Relaxed crystal structures

NbVMo2B4 (Amm2), relaxed in r2SCAN:
{"group": "Amm2", "cell": {"a": 6.145, "b": 3.169, "c": 8.43}, "sites": [["Nb", "2a", 0, 0, 0], ["V", "2b", 0.5, 0, 0.002], ["Mo", "4c", 0.256, 0, 0.2918], ["B", "2a", 0, 0, 0.7069], ["B", "2b", 0.5, 0, 0.7031], ["B", "4c", 0.2578, 0, 0.5844]]}

V2B3 (Cmcm), no spin, relaxed in r2SCAN:
{"group": "Cmcm", "cell": {"a": 3.022, "b": 18.337, "c": 2.97}, "sites": [["V", "4c", 0, 0.4294, 0.25], ["V", "4c", 0, 0.7051, 0.25], ["B", "4c", 0, 0.0236, 0.25], ["B", "4c", 0, 0.1177, 0.25], ["B", "4c", 0, 0.831, 0.25]]}

NbRe2B6 (Cmcm), relaxed in r2SCAN:
{"group": "Cmcm", "cell": {"a": 8.758, "b": 5.079, "c": 7.666}, "sites": [["Nb", "4c", 0, 0.3331, 0.25], ["Re", "8g", 0.3325, 0.3344, 0.25], ["B", "8f", 0, 0.3282, 0.5418], ["B", "16h", 0.3321, 0.3352, 0.5423]]}

NbOs2B6 (Cmcm), relaxed in r2SCAN:
{"group": "Cmcm", "cell": {"a": 8.834, "b": 5.061, "c": 7.533}, "sites": [["Nb", "4c", 0, 0.33, 0.25], ["Os", "8g", 0.3296, 0.3349, 0.25], ["B", "8f", 0, 0.3236, 0.5456], ["B", "16h", 0.3327, 0.3338, 0.546]]}

Ti2NbB6 (P6/mmm), no spin, relaxed in r2SCAN:
{"group": "P6/mmm", "cell": {"a": 3.051, "c": 9.765}, "sites": [["Nb", "1a", 0, 0, 0], ["Ti", "2e", 0, 0, 0.3348], ["B", "4h", "1/3", "2/3", 0.1738], ["B", "2d", "1/3", "2/3", 0.5]]}

Ti5Nb2B12 (Immm), relaxed in r2SCAN:
{"group": "Immm", "cell": {"a": 3.248, "b": 34.986, "c": 3.057}, "sites": [["Ti", "2c", 0.5, 0.5, 0], ["Ti", "4g", 0, 0.0748, 0], ["Ti", "4h", 0, 0.1495, 0.5], ["Nb", "4g", 0, 0.2237, 0], ["B", "4h", 0, 0.4751, 0.5], ["B", "4g", 0, 0.4502, 0], ["B", "4g", 0, 0.4004, 0], ["B", "4h", 0, 0.3756, 0.5], ["B", "4h", 0, 0.3257, 0.5], ["B", "4g", 0, 0.299, 0]]}

TiB2 (P6/mmm), no spin, relaxed in r2SCAN:
{"group": "P6/mmm", "cell": {"a": 3.025, "c": 3.222}, "sites": [["Ti", "1a", 0, 0, 0], ["B", "2d", "1/3", "2/3", 0.5]]}

TiNbAlB6 (P-6m2), no spin, relaxed in r2SCAN:
{"group": "P-6m2", "cell": {"a": 5.254, "c": 3.267}, "sites": [["Nb", "1a", 0, 0, 0], ["Ti", "1c", "1/3", "2/3", 0], ["Al", "1e", "2/3", "1/3", 0], ["B", "6m", 0.3373, 1.0014, 0.5]]}
